Relaxed structures from a DFT study of Ta on Ag's site at the top of the slip by 1/6[11-2] on (111) in Ag (Fm-3m)

They can include metastable forms and reference structures, such as a clean host or a free molecule. Learned potentials proposed many of the starting structures, and made any amorphous part.

A guest at one site (Ag107Ta), relaxed in r2SCAN with the slip held:
108
Lattice="8.7081 -5.0276 0 0 10.0552 0 0.7547 0.4357 21.4072" pbc="T T T"
Ag 5.807 -1.677 1.139
Ag 8.708 -1.675 1.148
Ag 1.451 0.838 1.145
Ag 4.354 0.838 1.148
Ag 7.257 0.838 1.138
Ag 2.902 3.352 1.148
Ag 5.802 3.35 1.141
Ag 8.707 3.354 1.148
Ag 1.452 5.868 1.139
Ag 4.354 5.865 1.138
Ag 7.258 5.864 1.148
Ag 2.903 8.379 1.148
Ag 8.708 -3.351 3.515
Ag 4.355 -0.839 3.517
Ag 7.257 -0.838 3.513
Ag 2.902 1.676 3.518
Ag 5.805 1.674 3.514
Ag 8.708 1.678 3.512
Ag 1.451 4.191 3.517
Ag 4.352 4.19 3.514
Ag 7.256 4.189 3.517
Ag 2.903 6.704 3.513
Ag 5.807 6.702 3.512
Ag 1.452 9.217 3.515
Ag 7.253 -2.509 5.88
Ag 2.892 0.003 5.9
Ag 5.806 -0.001 5.884
Ag 8.708 0.002 5.884
Ag 1.448 2.503 5.9
Ag 4.357 2.516 5.882
Ag 7.255 2.514 5.884
Ag 2.902 5.029 5.884
Ag 5.805 5.026 5.884
Ag 8.721 5.035 5.9
Ag 1.453 7.536 5.88
Ag 4.356 7.54 5.884
Ag 5.803 -1.679 8.255
Ag 8.714 -1.69 8.26
Ta 1.464 0.845 8.277
Ag 4.339 0.829 8.253
Ag 7.254 0.839 8.253
Ag 2.888 3.343 8.253
Ag 5.8 3.349 8.256
Ag 8.721 3.368 8.251
Ag 1.447 5.865 8.255
Ag 4.354 5.863 8.253
Ag 7.278 5.869 8.251
Ag 2.894 8.391 8.26
Ag 6.566 -2.91 10.695
Ag 2.203 -0.409 10.694
Ag 5.109 -0.407 10.7
Ag 8.009 -0.39 10.694
Ag 0.747 2.112 10.694
Ag 3.635 2.099 10.675
Ag 6.56 2.114 10.695
Ag 2.202 4.628 10.7
Ag 5.111 4.624 10.695
Ag 8.027 4.634 10.682
Ag 0.763 7.141 10.695
Ag 3.667 7.131 10.694
Ag 5.111 -2.08 13.064
Ag 8.009 -2.069 13.075
Ag 0.755 0.436 13.069
Ag 3.658 0.433 13.068
Ag 6.558 0.439 13.064
Ag 5.103 2.946 13.05
Ag 2.204 2.951 13.068
Ag 8.011 2.951 13.066
Ag 0.754 5.466 13.064
Ag 3.659 5.46 13.064
Ag 6.561 5.463 13.066
Ag 2.212 7.971 13.075
Ag 8.012 -3.755 15.435
Ag 3.657 -1.241 15.438
Ag 6.555 -1.236 15.441
Ag 2.208 1.275 15.437
Ag 5.111 1.277 15.432
Ag 8.013 1.273 15.441
Ag 0.753 3.787 15.438
Ag 3.661 3.787 15.432
Ag 6.558 3.786 15.431
Ag 2.207 6.295 15.441
Ag 5.108 6.303 15.441
Ag 0.754 8.816 15.435
Ag 6.561 -2.913 17.808
Ag 2.206 -0.401 17.806
Ag 5.104 -0.4 17.808
Ag 8.01 -0.404 17.813
Ag 0.756 2.111 17.806
Ag 3.658 2.112 17.806
Ag 6.56 2.114 17.808
Ag 2.206 4.62 17.808
Ag 5.111 4.624 17.808
Ag 8.011 4.625 17.804
Ag 0.758 7.139 17.808
Ag 3.655 7.139 17.813
Ag 5.11 -2.075 20.179
Ag 8.015 -2.081 20.182
Ag 0.753 0.435 20.179
Ag 3.656 0.436 20.184
Ag 6.558 0.435 20.178
Ag 2.206 2.948 20.184
Ag 5.107 2.949 20.18
Ag 8.012 2.952 20.179
Ag 0.758 5.463 20.179
Ag 3.656 5.462 20.178
Ag 6.562 5.463 20.179
Ag 2.205 7.982 20.182

A guest at one site (Ag107Ta), relaxed in r2SCAN with the slip held:
108
Lattice="8.7081 -5.0276 0 0 10.0552 0 0.7547 0.4357 21.4072" pbc="T T T"
Ag 5.805 -1.675 1.144
Ag 8.709 -1.677 1.142
Ag 1.449 0.837 1.146
Ag 4.355 0.838 1.147
Ag 7.259 0.837 1.145
Ag 2.903 3.352 1.147
Ag 5.805 3.351 1.145
Ag 8.708 3.351 1.143
Ag 1.452 5.865 1.144
Ag 4.354 5.868 1.145
Ag 7.256 5.866 1.143
Ag 2.902 8.381 1.142
Ag 8.707 -3.352 3.514
Ag 4.354 -0.844 3.51
Ag 7.257 -0.839 3.514
Ag 2.911 1.681 3.527
Ag 5.799 1.68 3.528
Ag 8.708 1.676 3.514
Ag 1.446 4.192 3.51
Ag 4.355 4.182 3.528
Ag 7.261 4.192 3.509
Ag 2.902 6.705 3.514
Ag 5.806 6.704 3.514
Ag 1.451 9.216 3.514
Ag 7.257 -2.513 5.884
Ag 2.91 0.014 5.884
Ag 5.797 0.014 5.884
Ag 8.708 0 5.884
Ag 1.467 2.513 5.884
Ta 4.354 2.514 5.886
Ag 7.241 2.515 5.884
Ag 2.911 5.013 5.884
Ag 5.798 5.014 5.884
Ag 8.708 5.028 5.884
Ag 1.452 7.541 5.884
Ag 4.354 7.541 5.884
Ag 4.352 0.847 8.243
Ag 2.91 3.345 8.243
Ag 5.801 3.349 8.244
Ag 5.806 -1.677 8.255
Ag 8.709 -1.675 8.255
Ag 1.445 0.834 8.261
Ag 7.26 0.835 8.26
Ag 8.71 3.351 8.254
Ag 1.451 5.866 8.255
Ag 4.353 5.87 8.26
Ag 7.257 5.868 8.254
Ag 2.903 8.38 8.255
Ag 6.56 -2.917 10.693
Ag 2.207 -0.404 10.698
Ag 5.109 -0.404 10.696
Ag 8.012 -0.404 10.691
Ag 0.754 2.113 10.698
Ag 3.655 2.11 10.692
Ag 6.563 2.113 10.696
Ag 2.205 4.627 10.696
Ag 5.111 4.627 10.696
Ag 8.01 4.625 10.688
Ag 0.754 7.14 10.693
Ag 3.656 7.141 10.691
Ag 5.109 -2.082 13.069
Ag 8.01 -2.078 13.071
Ag 0.753 0.434 13.064
Ag 3.659 0.438 13.064
Ag 6.561 0.434 13.064
Ag 2.208 2.95 13.064
Ag 5.11 2.95 13.063
Ag 8.013 2.951 13.066
Ag 0.751 5.466 13.069
Ag 3.656 5.465 13.064
Ag 6.562 5.464 13.066
Ag 2.205 7.976 13.071
Ag 8.014 -3.755 15.44
Ag 3.66 -1.24 15.435
Ag 6.558 -1.24 15.441
Ag 2.206 1.274 15.433
Ag 5.109 1.275 15.435
Ag 8.007 1.275 15.438
Ag 0.756 3.789 15.435
Ag 3.659 3.788 15.435
Ag 6.56 3.787 15.435
Ag 2.205 6.299 15.441
Ag 5.108 6.297 15.438
Ag 0.755 8.817 15.44
Ag 6.559 -2.917 17.809
Ag 2.207 -0.4 17.809
Ag 5.107 -0.398 17.811
Ag 8.012 -0.4 17.808
Ag 0.757 2.111 17.809
Ag 3.656 2.111 17.807
Ag 6.559 2.113 17.814
Ag 2.209 4.622 17.811
Ag 5.109 4.624 17.814
Ag 8.009 4.624 17.81
Ag 0.753 7.139 17.809
Ag 3.659 7.139 17.808
Ag 5.109 -2.075 20.177
Ag 8.012 -2.078 20.175
Ag 0.751 0.434 20.177
Ag 3.657 0.438 20.185
Ag 6.56 0.436 20.184
Ag 2.208 2.948 20.185
Ag 5.108 2.949 20.181
Ag 8.011 2.949 20.185
Ag 0.757 5.462 20.177
Ag 3.658 5.464 20.184
Ag 6.56 5.463 20.185
Ag 2.206 7.977 20.175

A guest at one site (Ag107Ta), relaxed in r2SCAN with the slip held:
108
Lattice="8.7081 -5.0276 0 0 10.0552 0 0.7547 0.4357 21.4072" pbc="T T T"
Ag 5.806 -1.677 1.143
Ag 8.703 -1.673 1.139
Ag 7.257 0.838 1.144
Ag 5.809 3.354 1.138
Ag 8.708 3.351 1.144
Ag 1.45 5.867 1.143
Ag 4.354 5.866 1.144
Ag 7.256 5.866 1.144
Ag 2.902 8.374 1.139
Ag 1.46 0.843 1.156
Ag 4.348 0.842 1.157
Ag 2.903 3.344 1.157
Ag 8.723 -3.352 3.514
Ag 4.346 -0.824 3.514
Ag 7.257 -0.838 3.514
Ta 2.902 1.676 3.513
Ag 5.79 1.677 3.514
Ag 8.708 1.676 3.514
Ag 1.459 4.176 3.514
Ag 4.347 4.176 3.514
Ag 7.257 4.19 3.514
Ag 2.903 6.704 3.514
Ag 5.805 6.704 3.514
Ag 1.458 9.231 3.514
Ag 7.257 -2.514 5.884
Ag 2.902 0.008 5.87
Ag 5.81 -0.003 5.888
Ag 8.708 0.002 5.884
Ag 1.458 2.509 5.87
Ag 4.346 2.509 5.871
Ag 7.258 2.514 5.883
Ag 2.903 5.033 5.888
Ag 5.806 5.028 5.883
Ag 8.704 5.025 5.89
Ag 1.451 7.541 5.884
Ag 4.355 7.54 5.884
Ag 5.805 -1.676 8.256
Ag 8.706 -1.675 8.254
Ag 1.453 0.839 8.255
Ag 4.354 0.837 8.252
Ag 7.255 0.839 8.256
Ag 2.902 3.352 8.252
Ag 5.807 3.353 8.252
Ag 8.709 3.352 8.256
Ag 1.451 5.866 8.256
Ag 4.354 5.863 8.256
Ag 7.257 5.867 8.256
Ag 2.903 8.377 8.254
Ag 6.56 -2.916 10.699
Ag 2.206 -0.401 10.691
Ag 5.108 -0.403 10.693
Ag 8.009 -0.4 10.697
Ag 0.756 2.111 10.691
Ag 3.659 2.113 10.691
Ag 6.562 2.112 10.693
Ag 2.205 4.625 10.693
Ag 5.11 4.627 10.693
Ag 8.01 4.624 10.694
Ag 0.754 7.139 10.699
Ag 3.658 7.136 10.697
Ag 5.106 -2.078 13.071
Ag 8.013 -2.076 13.064
Ag 0.755 0.436 13.062
Ag 3.658 0.437 13.063
Ag 6.556 0.437 13.067
Ag 2.208 2.95 13.063
Ag 5.109 2.95 13.063
Ag 8.012 2.951 13.069
Ag 0.753 5.461 13.071
Ag 3.656 5.459 13.067
Ag 6.562 5.463 13.069
Ag 2.208 7.978 13.064
Ag 8.014 -3.755 15.438
Ag 3.656 -1.236 15.439
Ag 6.561 -1.238 15.437
Ag 2.204 1.273 15.436
Ag 5.108 1.275 15.443
Ag 8.01 1.273 15.438
Ag 0.758 3.784 15.439
Ag 3.658 3.786 15.443
Ag 6.558 3.786 15.439
Ag 2.208 6.301 15.437
Ag 5.107 6.3 15.438
Ag 0.756 8.818 15.438
Ag 6.56 -2.916 17.804
Ag 2.206 -0.4 17.815
Ag 5.109 -0.402 17.813
Ag 8.014 -0.404 17.806
Ag 0.756 2.11 17.815
Ag 3.656 2.111 17.81
Ag 6.56 2.112 17.815
Ag 2.206 4.626 17.813
Ag 5.109 4.625 17.815
Ag 8.008 4.624 17.806
Ag 0.755 7.139 17.804
Ag 3.657 7.142 17.806
Ag 5.109 -2.078 20.181
Ag 8.013 -2.08 20.179
Ag 0.752 0.434 20.183
Ag 3.658 0.435 20.183
Ag 6.562 0.434 20.182
Ag 5.108 2.949 20.182
Ag 8.011 2.949 20.18
Ag 2.206 2.951 20.183
Ag 0.755 5.463 20.181
Ag 3.657 5.466 20.182
Ag 6.559 5.464 20.18
Ag 2.205 7.979 20.179

A guest at one site (Ag107Ta), relaxed in r2SCAN with the slip held:
108
Lattice="8.7081 -5.0276 0 0 10.0552 0 0.7547 0.4357 21.4072" pbc="T T T"
Ag 5.806 -1.676 1.143
Ag 8.716 -1.689 1.143
Ta 1.451 0.838 1.143
Ag 4.338 0.839 1.143
Ag 7.257 0.838 1.143
Ag 2.895 3.338 1.143
Ag 5.805 3.352 1.143
Ag 8.716 3.365 1.143
Ag 1.451 5.866 1.143
Ag 4.354 5.865 1.143
Ag 7.272 5.865 1.143
Ag 2.895 8.393 1.143
Ag 8.714 -3.356 3.5
Ag 4.359 -0.84 3.518
Ag 7.256 -0.836 3.514
Ag 2.894 1.671 3.501
Ag 5.806 1.676 3.513
Ag 8.708 1.676 3.513
Ag 1.452 4.195 3.518
Ag 4.355 4.19 3.513
Ag 7.253 4.187 3.519
Ag 2.904 6.702 3.514
Ag 5.805 6.703 3.513
Ag 1.451 9.225 3.5
Ag 7.255 -2.512 5.883
Ag 2.903 -0.001 5.881
Ag 5.804 0.002 5.885
Ag 8.708 0 5.884
Ag 1.451 2.514 5.881
Ag 4.356 2.515 5.881
Ag 7.257 2.513 5.884
Ag 2.903 5.026 5.885
Ag 5.805 5.028 5.884
Ag 8.709 5.028 5.883
Ag 1.452 7.539 5.883
Ag 4.354 7.541 5.884
Ag 4.352 0.839 8.25
Ag 2.903 3.35 8.25
Ag 5.803 -1.675 8.259
Ag 8.708 -1.676 8.251
Ag 1.452 0.838 8.254
Ag 7.256 0.839 8.261
Ag 5.809 3.354 8.259
Ag 8.709 3.352 8.251
Ag 1.451 5.862 8.259
Ag 4.355 5.865 8.261
Ag 7.257 5.867 8.251
Ag 2.902 8.379 8.251
Ag 6.561 -2.915 10.693
Ag 2.206 -0.401 10.692
Ag 5.105 -0.4 10.695
Ag 8.011 -0.405 10.698
Ag 0.756 2.111 10.692
Ag 3.658 2.112 10.691
Ag 6.561 2.114 10.698
Ag 2.206 4.621 10.695
Ag 5.111 4.625 10.698
Ag 8.011 4.625 10.69
Ag 0.756 7.139 10.693
Ag 3.655 7.14 10.698
Ag 5.109 -2.076 13.066
Ag 8.014 -2.082 13.068
Ag 0.753 0.435 13.065
Ag 3.657 0.437 13.072
Ag 6.559 0.435 13.067
Ag 2.207 2.948 13.072
Ag 5.106 2.948 13.068
Ag 8.012 2.952 13.067
Ag 0.757 5.463 13.066
Ag 3.656 5.462 13.067
Ag 6.562 5.463 13.067
Ag 2.204 7.981 13.068
Ag 8.013 -3.755 15.443
Ag 3.658 -1.24 15.442
Ag 6.563 -1.242 15.435
Ag 2.205 1.273 15.439
Ag 5.109 1.273 15.443
Ag 8.012 1.274 15.433
Ag 0.755 3.788 15.442
Ag 3.657 3.787 15.443
Ag 6.557 3.786 15.435
Ag 2.206 6.304 15.435
Ag 5.109 6.301 15.433
Ag 0.754 8.817 15.443
Ag 6.561 -2.917 17.808
Ag 2.207 -0.402 17.813
Ag 5.111 -0.404 17.811
Ag 8.012 -0.402 17.81
Ag 0.755 2.112 17.813
Ag 3.657 2.111 17.811
Ag 6.56 2.111 17.81
Ag 2.206 4.628 17.811
Ag 5.108 4.626 17.81
Ag 8.009 4.624 17.812
Ag 0.754 7.141 17.808
Ag 3.658 7.14 17.81
Ag 5.109 -2.08 20.18
Ag 8.006 -2.076 20.176
Ag 0.763 0.44 20.192
Ag 3.651 0.44 20.194
Ag 6.56 0.436 20.181
Ag 2.207 2.942 20.194
Ag 8.011 2.949 20.181
Ag 5.113 2.952 20.175
Ag 0.754 5.465 20.18
Ag 3.658 5.463 20.181
Ag 6.559 5.463 20.181
Ag 2.206 7.971 20.176

A guest at one site (Ag107Ta), relaxed in r2SCAN with the slip held:
108
Lattice="8.7081 -5.0276 0 0 10.0552 0 0.7547 0.4357 21.4072" pbc="T T T"
Ag 5.805 -1.674 1.143
Ag 8.708 -1.67 1.146
Ag 1.443 0.833 1.13
Ag 4.355 0.838 1.142
Ag 7.256 0.838 1.142
Ag 5.801 3.349 1.148
Ag 2.903 3.353 1.142
Ag 8.708 3.36 1.129
Ag 1.452 5.864 1.143
Ag 4.354 5.865 1.142
Ag 7.263 5.861 1.129
Ag 2.908 8.377 1.146
Ag 8.707 -3.352 3.51
Ag 4.353 -0.837 3.515
Ag 7.257 -0.838 3.513
Ag 2.905 1.677 3.511
Ag 5.806 1.676 3.513
Ag 8.708 1.673 3.512
Ag 1.452 4.188 3.515
Ag 4.354 4.191 3.513
Ag 7.257 4.19 3.512
Ag 2.902 6.704 3.513
Ag 5.803 6.705 3.512
Ag 1.451 9.216 3.51
Ag 7.257 -2.514 5.881
Ag 2.901 0.002 5.879
Ag 5.805 0 5.889
Ag 8.708 -0.003 5.888
Ag 1.452 2.512 5.879
Ag 4.357 2.516 5.887
Ag 7.257 2.514 5.879
Ag 2.902 5.028 5.889
Ag 5.805 5.027 5.879
Ag 8.709 5.028 5.883
Ag 1.451 7.541 5.881
Ag 4.352 7.543 5.888
Ag 5.805 -1.678 8.257
Ag 8.71 -1.68 8.255
Ag 1.454 0.839 8.257
Ag 4.352 0.839 8.256
Ag 7.258 0.838 8.257
Ag 2.902 3.35 8.256
Ag 5.807 3.353 8.255
Ag 8.707 3.353 8.251
Ag 1.449 5.866 8.257
Ag 4.355 5.867 8.257
Ag 7.257 5.864 8.251
Ag 2.9 8.383 8.255
Ag 6.563 -2.919 10.697
Ag 2.205 -0.401 10.701
Ag 5.108 -0.403 10.695
Ag 8.014 -0.403 10.695
Ag 0.755 2.111 10.701
Ag 3.655 2.11 10.697
Ag 6.56 2.114 10.696
Ag 2.205 4.625 10.695
Ag 5.111 4.625 10.696
Ag 8.009 4.624 10.695
Ag 0.753 7.143 10.697
Ag 3.658 7.142 10.695
Ag 5.111 -2.079 13.064
Ag 8.012 -2.078 13.071
Ag 0.754 0.435 13.069
Ag 3.658 0.436 13.072
Ag 6.56 0.436 13.063
Ag 2.206 2.95 13.072
Ag 5.106 2.948 13.064
Ag 8.011 2.952 13.073
Ag 0.755 5.466 13.064
Ag 3.658 5.464 13.063
Ag 6.562 5.462 13.073
Ag 2.206 7.977 13.071
Ag 8.012 -3.753 15.441
Ag 3.66 -1.242 15.439
Ag 6.56 -1.24 15.439
Ag 2.205 1.273 15.439
Ag 5.109 1.273 15.439
Ag 8.011 1.275 15.437
Ag 0.754 3.79 15.439
Ag 3.657 3.788 15.439
Ag 6.558 3.786 15.441
Ag 2.206 6.302 15.439
Ag 5.11 6.3 15.437
Ag 0.756 8.815 15.441
Ag 6.555 -2.914 17.805
Ag 2.2 -0.398 17.823
Ag 5.109 -0.402 17.81
Ag 8.011 -0.401 17.809
Ag 0.755 2.104 17.823
Ag 3.661 2.114 17.804
Ag 6.56 2.111 17.81
Ag 2.206 4.625 17.81
Ag 5.108 4.626 17.81
Ag 8.02 4.63 17.822
Ag 0.754 7.134 17.805
Ag 3.658 7.138 17.809
Ag 5.109 -2.078 20.18
Ag 8.019 -2.092 20.18
Ta 0.755 0.436 20.18
Ag 3.642 0.436 20.18
Ag 6.56 0.436 20.18
Ag 2.199 2.936 20.18
Ag 5.109 2.95 20.18
Ag 8.019 2.963 20.179
Ag 0.755 5.463 20.18
Ag 3.657 5.463 20.18
Ag 6.576 5.463 20.179
Ag 2.198 7.991 20.18
